Relaxed structures from a DFT study of CH3NH2 adsorbed on Mo(321)

They can include metastable forms and reference structures, such as a clean host or a free molecule. Learned potentials proposed many of the starting structures, and made any amorphous part.

A slab (CH5Mo66N), relaxed in rev-vdW-DF2 with the first 30 atoms held:
73
Lattice="9.9571 0 0 -1.9914 11.1768 0 0 0 25" pbc="T T F"
Mo 0 0 6
Mo 7.966 1.863 6
Mo 5.974 3.726 6
Mo 3.983 5.588 6
Mo 1.991 7.451 6
Mo 0 9.314 6
Mo 2.987 0.532 6.841
Mo 0.996 2.395 6.841
Mo 8.961 4.258 6.841
Mo 6.97 6.121 6.841
Mo 4.978 7.983 6.841
Mo 2.987 9.846 6.841
Mo 5.974 1.065 7.683
Mo 3.983 2.927 7.683
Mo 1.991 4.79 7.683
Mo 0 6.653 7.683
Mo 7.966 8.516 7.683
Mo 5.974 10.379 7.683
Mo 8.961 1.597 8.525
Mo 6.97 3.46 8.525
Mo 4.978 5.322 8.525
Mo 2.987 7.185 8.525
Mo 0.996 9.048 8.525
Mo -0.996 10.911 8.525
Mo 3.983 0.266 9.366
Mo 1.991 2.129 9.366
Mo 0 3.992 9.366
Mo 7.966 5.854 9.366
Mo 5.974 7.717 9.366
Mo 3.983 9.58 9.366
Mo 6.993 0.79 10.216
Mo 5 2.654 10.215
Mo 3.009 4.519 10.219
Mo 1.019 6.378 10.215
Mo -0.975 8.241 10.217
Mo 6.989 10.1 10.217
Mo 0.038 1.299 11.071
Mo 8.004 3.167 11.068
Mo 6.013 5.031 11.069
Mo 4.026 6.896 11.072
Mo 2.032 8.754 11.069
Mo 0.038 10.614 11.067
Mo 3.025 1.842 11.905
Mo 1.031 3.705 11.904
Mo -0.954 5.565 11.902
Mo 7 7.431 11.906
Mo 5.018 9.291 11.892
Mo 3.017 11.161 11.896
Mo 7.984 0.514 12.764
Mo 6.002 2.384 12.773
Mo 4.011 4.244 12.771
Mo 2.027 6.11 12.775
Mo 0.032 7.963 12.775
Mo 7.979 9.818 12.792
Mo 0.966 1.083 13.481
Mo 8.932 2.945 13.486
Mo 6.944 4.801 13.481
Mo 4.964 6.702 13.498
Mo 2.981 8.535 13.48
Mo 0.957 10.398 13.479
Mo 3.955 1.574 14.227
Mo 1.969 3.433 14.219
Mo -0.016 5.287 14.225
Mo 7.955 7.138 14.224
Mo 3.923 10.909 14.181
Mo 6.053 9.008 14.311
H 6.554 10.956 16.078
N 6.448 9.966 16.343
H -1.425 9.683 16.465
H 5.616 9.91 16.94
C 7.649 9.52 17.096
H 7.563 8.445 17.311
H 7.765 10.072 18.042

A slab (CH5Mo66N), relaxed in rev-vdW-DF2 with the first 30 atoms held:
73
Lattice="9.9571 0 0 -1.9914 11.1768 0 0 0 25" pbc="T T F"
Mo 0 0 6
Mo 7.966 1.863 6
Mo 5.974 3.726 6
Mo 3.983 5.588 6
Mo 1.991 7.451 6
Mo 0 9.314 6
Mo 2.987 0.532 6.841
Mo 0.996 2.395 6.841
Mo 8.961 4.258 6.841
Mo 6.97 6.121 6.841
Mo 4.978 7.983 6.841
Mo 2.987 9.846 6.841
Mo 5.974 1.065 7.683
Mo 3.983 2.927 7.683
Mo 1.991 4.79 7.683
Mo 0 6.653 7.683
Mo 7.966 8.516 7.683
Mo 5.974 10.379 7.683
Mo 8.961 1.597 8.525
Mo 6.97 3.46 8.525
Mo 4.978 5.322 8.525
Mo 2.987 7.185 8.525
Mo 0.996 9.048 8.525
Mo -0.996 10.911 8.525
Mo 3.983 0.266 9.366
Mo 1.991 2.129 9.366
Mo 0 3.992 9.366
Mo 7.966 5.854 9.366
Mo 5.974 7.717 9.366
Mo 3.983 9.58 9.366
Mo 6.989 0.786 10.216
Mo 5.002 2.653 10.215
Mo 3.009 4.517 10.215
Mo 1.018 6.381 10.219
Mo -0.972 8.241 10.215
Mo 6.99 10.103 10.217
Mo 0.037 1.3 11.067
Mo 8.003 3.162 11.072
Mo 6.013 5.029 11.068
Mo 4.021 6.894 11.069
Mo 2.035 8.759 11.072
Mo 0.041 10.617 11.069
Mo 3.017 1.846 11.896
Mo 1.034 3.705 11.905
Mo -0.96 5.568 11.904
Mo 7.011 7.428 11.902
Mo 5.008 9.294 11.907
Mo 3.026 11.154 11.891
Mo 7.979 0.504 12.793
Mo 5.993 2.376 12.764
Mo 4.01 4.247 12.773
Mo 2.02 6.107 12.771
Mo 0.035 7.973 12.775
Mo 7.997 9.825 12.775
Mo 0.957 1.084 13.48
Mo 8.932 2.946 13.482
Mo 6.941 4.808 13.487
Mo 4.952 6.664 13.481
Mo 2.973 8.565 13.498
Mo 0.989 10.398 13.48
Mo 3.924 1.595 14.182
Mo 1.964 3.437 14.227
Mo -0.022 5.295 14.219
Mo 7.949 7.15 14.225
Mo 5.965 9 14.223
Mo 4.058 10.87 14.309
H 6.632 1.612 16.085
N 6.447 0.633 16.349
H 8.499 0.187 16.539
H 5.593 0.641 16.918
C 7.586 0.103 17.143
H 5.416 10.219 17.367
H 7.72 0.657 18.086

A slab (CH5Mo66N), relaxed in rev-vdW-DF2 with the first 30 atoms held:
73
Lattice="9.9571 0 0 -1.9914 11.1768 0 0 0 25" pbc="T T F"
Mo 0 0 6
Mo 7.966 1.863 6
Mo 5.974 3.726 6
Mo 3.983 5.588 6
Mo 1.991 7.451 6
Mo 0 9.314 6
Mo 2.987 0.532 6.841
Mo 0.996 2.395 6.841
Mo 8.961 4.258 6.841
Mo 6.97 6.121 6.841
Mo 4.978 7.983 6.841
Mo 2.987 9.846 6.841
Mo 5.974 1.065 7.683
Mo 3.983 2.927 7.683
Mo 1.991 4.79 7.683
Mo 0 6.653 7.683
Mo 7.966 8.516 7.683
Mo 5.974 10.379 7.683
Mo 8.961 1.597 8.525
Mo 6.97 3.46 8.525
Mo 4.978 5.322 8.525
Mo 2.987 7.185 8.525
Mo 0.996 9.048 8.525
Mo -0.996 10.911 8.525
Mo 3.983 0.266 9.366
Mo 1.991 2.129 9.366
Mo 0 3.992 9.366
Mo 7.966 5.854 9.366
Mo 5.974 7.717 9.366
Mo 3.983 9.58 9.366
Mo 6.989 0.786 10.215
Mo 5.001 2.652 10.217
Mo 3.009 4.516 10.216
Mo 1.018 6.381 10.219
Mo -0.972 8.241 10.214
Mo 6.991 10.104 10.217
Mo 0.038 1.301 11.068
Mo 8.004 3.162 11.07
Mo 6.012 5.029 11.067
Mo 4.021 6.893 11.069
Mo 2.035 8.758 11.071
Mo 0.04 10.618 11.07
Mo 3.016 1.846 11.893
Mo 1.035 3.704 11.906
Mo -0.961 5.569 11.904
Mo 7.011 7.428 11.902
Mo 5.009 9.296 11.907
Mo 3.026 11.153 11.891
Mo 7.98 0.505 12.794
Mo 5.996 2.374 12.761
Mo 4.011 4.248 12.775
Mo 2.019 6.107 12.771
Mo 0.035 7.971 12.773
Mo 7.997 9.827 12.773
Mo 0.955 1.084 13.483
Mo 8.93 2.947 13.481
Mo 6.941 4.809 13.484
Mo 4.952 6.664 13.481
Mo 2.973 8.561 13.496
Mo 0.99 10.401 13.479
Mo 3.94 1.58 14.188
Mo 1.958 3.44 14.222
Mo -0.022 5.294 14.22
Mo 7.947 7.153 14.225
Mo 5.962 9.008 14.223
Mo 4.047 10.87 14.312
H 7.276 1.022 16.227
H 5.371 2.458 16.282
N 6.353 0.593 16.386
C 5.43 1.595 16.969
H 4.507 10.997 17.044
H 4.432 1.147 17.084
H 5.773 1.963 17.949

A slab (CH5Mo66N), relaxed in rev-vdW-DF2 with the first 30 atoms held:
73
Lattice="9.9571 0 0 -1.9914 11.1768 0 0 0 25" pbc="T T F"
Mo 0 0 6
Mo 7.966 1.863 6
Mo 5.974 3.726 6
Mo 3.983 5.588 6
Mo 1.991 7.451 6
Mo 0 9.314 6
Mo 2.987 0.532 6.841
Mo 0.996 2.395 6.841
Mo 8.961 4.258 6.841
Mo 6.97 6.121 6.841
Mo 4.978 7.983 6.841
Mo 2.987 9.846 6.841
Mo 5.974 1.065 7.683
Mo 3.983 2.927 7.683
Mo 1.991 4.79 7.683
Mo 0 6.653 7.683
Mo 7.966 8.516 7.683
Mo 5.974 10.379 7.683
Mo 8.961 1.597 8.525
Mo 6.97 3.46 8.525
Mo 4.978 5.322 8.525
Mo 2.987 7.185 8.525
Mo 0.996 9.048 8.525
Mo -0.996 10.911 8.525
Mo 3.983 0.266 9.366
Mo 1.991 2.129 9.366
Mo 0 3.992 9.366
Mo 7.966 5.854 9.366
Mo 5.974 7.717 9.366
Mo 3.983 9.58 9.366
Mo 6.992 0.793 10.219
Mo 5.002 2.653 10.215
Mo 3.008 4.515 10.217
Mo 1.015 6.374 10.216
Mo -0.973 8.241 10.216
Mo 6.991 10.104 10.215
Mo 0.038 1.304 11.069
Mo 8.009 3.17 11.07
Mo 6.015 5.028 11.07
Mo 4.021 6.888 11.068
Mo 2.03 8.75 11.072
Mo 0.038 10.618 11.067
Mo 3.028 1.839 11.902
Mo 1.025 3.706 11.906
Mo -0.954 5.565 11.893
Mo 7 7.435 11.896
Mo 5.017 9.292 11.906
Mo 3.022 11.157 11.904
Mo 7.992 0.519 12.771
Mo 6.009 2.385 12.775
Mo 4.014 4.237 12.774
Mo 2.006 6.093 12.794
Mo 0.018 7.966 12.762
Mo 7.992 9.836 12.774
Mo 0.967 1.074 13.481
Mo 8.946 2.974 13.495
Mo 6.966 4.808 13.479
Mo 4.939 6.671 13.482
Mo 2.956 8.534 13.482
Mo 0.966 10.397 13.486
Mo 3.966 1.562 14.226
Mo 1.974 3.417 14.221
Mo 7.909 7.181 14.182
Mo 5.947 9.025 14.226
Mo 3.959 10.885 14.219
Mo 0.082 5.288 14.314
H 0.4 7.284 16.165
N 0.479 6.271 16.327
H 1.479 6.096 16.485
H 8.582 6.085 17.317
C -0.319 5.849 17.502
H -0.229 4.762 17.624
H 0.011 6.349 18.425

A slab (CH5Mo66N), relaxed in rev-vdW-DF2 with the first 30 atoms held:
73
Lattice="9.9571 0 0 -1.9914 11.1768 0 0 0 25" pbc="T T F"
Mo 0 0 6
Mo 7.966 1.863 6
Mo 5.974 3.726 6
Mo 3.983 5.588 6
Mo 1.991 7.451 6
Mo 0 9.314 6
Mo 2.987 0.532 6.841
Mo 0.996 2.395 6.841
Mo 8.961 4.258 6.841
Mo 6.97 6.121 6.841
Mo 4.978 7.983 6.841
Mo 2.987 9.846 6.841
Mo 5.974 1.065 7.683
Mo 3.983 2.927 7.683
Mo 1.991 4.79 7.683
Mo 0 6.653 7.683
Mo 7.966 8.516 7.683
Mo 5.974 10.379 7.683
Mo 8.961 1.597 8.525
Mo 6.97 3.46 8.525
Mo 4.978 5.322 8.525
Mo 2.987 7.185 8.525
Mo 0.996 9.048 8.525
Mo -0.996 10.911 8.525
Mo 3.983 0.266 9.366
Mo 1.991 2.129 9.366
Mo 0 3.992 9.366
Mo 7.966 5.854 9.366
Mo 5.974 7.717 9.366
Mo 3.983 9.58 9.366
Mo 6.991 0.79 10.215
Mo 5 2.655 10.219
Mo 3.01 4.515 10.215
Mo 1.016 6.378 10.217
Mo -0.977 8.237 10.215
Mo 6.993 10.104 10.216
Mo 0.038 1.304 11.067
Mo 8.004 3.167 11.069
Mo 6.017 5.033 11.07
Mo 4.024 6.891 11.07
Mo 2.029 8.751 11.068
Mo 0.038 10.613 11.072
Mo 3.022 1.843 11.904
Mo 1.037 3.702 11.902
Mo -0.967 5.568 11.906
Mo 7.011 7.428 11.893
Mo 5.008 9.297 11.896
Mo 3.025 11.155 11.906
Mo 7.992 0.522 12.774
Mo 6.001 2.381 12.771
Mo 4.017 4.248 12.775
Mo 2.023 6.1 12.774
Mo 0.015 7.956 12.793
Mo 7.983 9.829 12.762
Mo 0.966 1.083 13.486
Mo 8.933 2.937 13.481
Mo 6.954 4.837 13.495
Mo 4.975 6.671 13.479
Mo 2.948 8.534 13.482
Mo 0.965 10.397 13.482
Mo 3.959 1.571 14.219
Mo 1.974 3.425 14.226
Mo -0.018 5.28 14.222
Mo 5.918 9.044 14.182
Mo 3.956 10.887 14.226
Mo 8.048 7.151 14.314
H -1.592 9.152 16.162
N 8.452 8.139 16.323
H -0.503 7.971 16.475
H 6.605 7.942 17.326
C 7.664 7.712 17.504
H 7.761 6.626 17.626
H 7.996 8.215 18.425
